Relaxed surfaces of Mg2Ir5B2As (P4/mbm)

Miller indices refer to the conventional cell with roughly a = 9.5 Å, c = 3.0 Å. A slab's termination, or an adsorbate's site, needn't be the most stable one. Unless it was free, the lattice is the bulk crystal's, which may come from another functional.

A (110) slab with CO added as an adsorbate (8 As, 16 B, 1 C, 40 Ir, 16 Mg and 1 O atoms), relaxed in RPBE with the first 54 atoms held:
82
Lattice="5.9732 0 0 0 13.4794 0 0 0 27.7994" pbc="T T F"
As 0 0.144 6.003
As 0 6.596 6.003
B 2.987 3.37 6.713
Ir 1.488 1.929 7.023
Ir 4.485 1.929 7.023
Ir 1.488 4.811 7.023
Ir 4.485 4.811 7.023
Mg 0 10.11 7.037
Mg 2.987 10.11 7.029
B 0 3.37 7.528
Ir 1.428 7.689 7.821
Ir 4.546 7.689 7.821
Ir 1.428 12.53 7.821
Ir 4.546 12.53 7.821
Mg 2.987 0.993 9.204
Mg 2.987 5.747 9.204
B 0 8.417 9.219
B 2.987 8.384 9.176
B 0 11.802 9.219
B 2.987 11.835 9.176
Ir 1.51 10.11 9.306
Ir 4.463 10.11 9.306
Mg 0 1.003 9.374
Ir 1.476 3.37 9.357
Ir 4.497 3.37 9.357
Mg 0 5.737 9.374
Ir 1.506 7.726 10.725
Ir 4.467 7.726 10.725
Ir 1.506 12.493 10.725
Ir 4.467 12.493 10.725
B 0 3.37 10.909
B 2.987 3.37 10.901
Mg 0 10.11 11.622
Mg 2.987 10.11 11.648
Ir 1.503 1.946 11.723
Ir 4.47 1.946 11.723
Ir 1.503 4.793 11.723
Ir 4.47 4.793 11.723
As 2.987 -0.001 12.645
As 2.987 6.74 12.645
As 0 0.001 12.655
As 0 6.739 12.655
Ir 1.484 8.686 13.576
Ir 4.49 8.686 13.576
Ir 1.484 11.533 13.576
Ir 4.49 11.533 13.576
Mg 0 3.37 13.652
Mg 2.987 3.37 13.678
B 0 10.11 14.399
B 2.987 10.11 14.39
Ir 1.48 0.986 14.575
Ir 4.493 0.986 14.575
Ir 1.48 5.754 14.575
Ir 4.493 5.754 14.575
Mg 2.972 7.759 15.936
Ir 4.495 10.134 15.946
Ir 1.485 3.365 15.984
Ir 4.508 3.371 15.983
Mg 5.965 7.723 16.049
Ir 1.518 10.175 15.983
Mg 2.985 12.481 15.973
B 0.026 1.654 16.11
B 2.993 1.683 16.068
B 2.99 5.064 16.077
B 5.971 5.092 16.12
Mg 5.97 12.507 16.119
Ir 1.591 0.96 17.493
Ir 4.436 0.974 17.453
Ir 1.554 5.771 17.474
Ir 4.41 5.776 17.479
B 2.9 10.046 17.839
B 5.897 10.034 18.054
Ir 1.453 8.553 18.231
Ir 4.393 8.594 18.219
Mg 0.009 3.393 18.265
Mg 2.996 3.384 18.257
Ir 4.346 11.531 18.274
Ir 1.393 11.494 18.462
As 3.14 0.029 19.341
As 2.966 6.792 19.338
C 1.049 11.649 20.312
O 0.813 11.646 21.449

A (110) slab with CO added as an adsorbate (8 As, 16 B, 1 C, 40 Ir, 16 Mg and 1 O atoms), relaxed in RPBE with the first 54 atoms held:
82
Lattice="5.9732 0 0 0 13.4794 0 0 0 27.7994" pbc="T T F"
As 0 0.144 6.003
As 0 6.596 6.003
B 2.987 3.37 6.713
Ir 1.488 1.929 7.023
Ir 4.485 1.929 7.023
Ir 1.488 4.811 7.023
Ir 4.485 4.811 7.023
Mg 0 10.11 7.037
Mg 2.987 10.11 7.029
B 0 3.37 7.528
Ir 1.428 7.689 7.821
Ir 4.546 7.689 7.821
Ir 1.428 12.53 7.821
Ir 4.546 12.53 7.821
Mg 2.987 0.993 9.204
Mg 2.987 5.747 9.204
B 0 8.417 9.219
B 2.987 8.384 9.176
B 0 11.802 9.219
B 2.987 11.835 9.176
Ir 1.51 10.11 9.306
Ir 4.463 10.11 9.306
Mg 0 1.003 9.374
Ir 1.476 3.37 9.357
Ir 4.497 3.37 9.357
Mg 0 5.737 9.374
Ir 1.506 7.726 10.725
Ir 4.467 7.726 10.725
Ir 1.506 12.493 10.725
Ir 4.467 12.493 10.725
B 0 3.37 10.909
B 2.987 3.37 10.901
Mg 0 10.11 11.622
Mg 2.987 10.11 11.648
Ir 1.503 1.946 11.723
Ir 4.47 1.946 11.723
Ir 1.503 4.793 11.723
Ir 4.47 4.793 11.723
As 2.987 -0.001 12.645
As 2.987 6.74 12.645
As 0 0.001 12.655
As 0 6.739 12.655
Ir 1.484 8.686 13.576
Ir 4.49 8.686 13.576
Ir 1.484 11.533 13.576
Ir 4.49 11.533 13.576
Mg 0 3.37 13.652
Mg 2.987 3.37 13.678
B 0 10.11 14.399
B 2.987 10.11 14.39
Ir 1.48 0.986 14.575
Ir 4.493 0.986 14.575
Ir 1.48 5.754 14.575
Ir 4.493 5.754 14.575
Mg 2.987 7.769 15.869
Ir 1.513 10.105 15.937
Ir 4.46 10.105 15.937
Mg 2.987 12.455 15.907
B 0 1.728 15.955
B 2.987 1.709 16.041
Mg 0 7.755 16.046
Mg 0 12.446 16.029
Ir 1.461 3.38 16.06
Ir 4.512 3.38 16.06
B 2.987 5.101 16.054
B 0 5.163 16.113
Ir 1.455 0.929 17.517
Ir 4.519 0.929 17.517
Ir 1.583 5.873 17.462
Ir 4.39 5.873 17.462
B 2.987 10.068 17.782
Mg 2.987 3.422 18.235
Ir 1.494 8.64 18.254
Ir 4.479 8.64 18.254
Ir 1.485 11.51 18.268
Ir 4.489 11.51 18.268
Mg 0 4.053 18.492
B 0 10.048 18.615
C 0 1.517 18.801
As 2.987 13.225 19.273
As 2.987 6.881 19.362
O 0 2.377 19.707

A (110) slab (8 As, 16 B, 40 Ir and 16 Mg atoms), relaxed in RPBE with the first 54 atoms held:
80
Lattice="5.9732 0 0 0 13.4794 0 0 0 27.7994" pbc="T T F"
As 0 0.144 6.003
As 0 6.596 6.003
B 2.987 3.37 6.713
Ir 1.488 1.929 7.023
Ir 4.485 1.929 7.023
Ir 1.488 4.811 7.023
Ir 4.485 4.811 7.023
Mg 0 10.11 7.037
Mg 2.987 10.11 7.029
B 0 3.37 7.528
Ir 1.428 7.689 7.821
Ir 4.546 7.689 7.821
Ir 1.428 12.53 7.821
Ir 4.546 12.53 7.821
Mg 2.987 0.993 9.204
Mg 2.987 5.747 9.204
B 0 8.417 9.219
B 2.987 8.384 9.176
B 0 11.802 9.219
B 2.987 11.835 9.176
Ir 1.51 10.11 9.306
Ir 4.463 10.11 9.306
Mg 0 1.003 9.374
Ir 1.476 3.37 9.357
Ir 4.497 3.37 9.357
Mg 0 5.737 9.374
Ir 1.506 7.726 10.725
Ir 4.467 7.726 10.725
Ir 1.506 12.493 10.725
Ir 4.467 12.493 10.725
B 0 3.37 10.909
B 2.987 3.37 10.901
Mg 0 10.11 11.622
Mg 2.987 10.11 11.648
Ir 1.503 1.946 11.723
Ir 4.47 1.946 11.723
Ir 1.503 4.793 11.723
Ir 4.47 4.793 11.723
As 2.987 -0.001 12.645
As 2.987 6.74 12.645
As 0 0.001 12.655
As 0 6.739 12.655
Ir 1.484 8.686 13.576
Ir 4.49 8.686 13.576
Ir 1.484 11.533 13.576
Ir 4.49 11.533 13.576
Mg 0 3.37 13.652
Mg 2.987 3.37 13.678
B 0 10.11 14.399
B 2.987 10.11 14.39
Ir 1.48 0.986 14.575
Ir 4.493 0.986 14.575
Ir 1.48 5.754 14.575
Ir 4.493 5.754 14.575
Mg 2.987 7.743 15.923
Ir 1.511 10.109 15.941
Ir 4.463 10.11 15.941
Mg 2.987 12.477 15.923
Ir 1.476 3.37 15.994
Ir 4.497 3.37 15.994
B 0 1.645 16.121
B 2.986 1.677 16.081
B 0 5.095 16.121
B 2.986 5.063 16.081
Mg 0 7.733 16.093
Mg 0 12.486 16.093
Ir 1.558 0.945 17.476
Ir 4.414 0.946 17.476
Ir 1.558 5.794 17.476
Ir 4.414 5.794 17.476
B 2.985 10.109 17.785
Mg 0 3.37 18.268
Mg 2.986 3.37 18.26
Ir 1.494 8.67 18.275
Ir 4.477 8.671 18.275
Ir 1.494 11.548 18.275
Ir 4.476 11.548 18.275
B 5.972 10.109 18.613
As 2.986 6.884 19.292
As 2.986 13.334 19.292
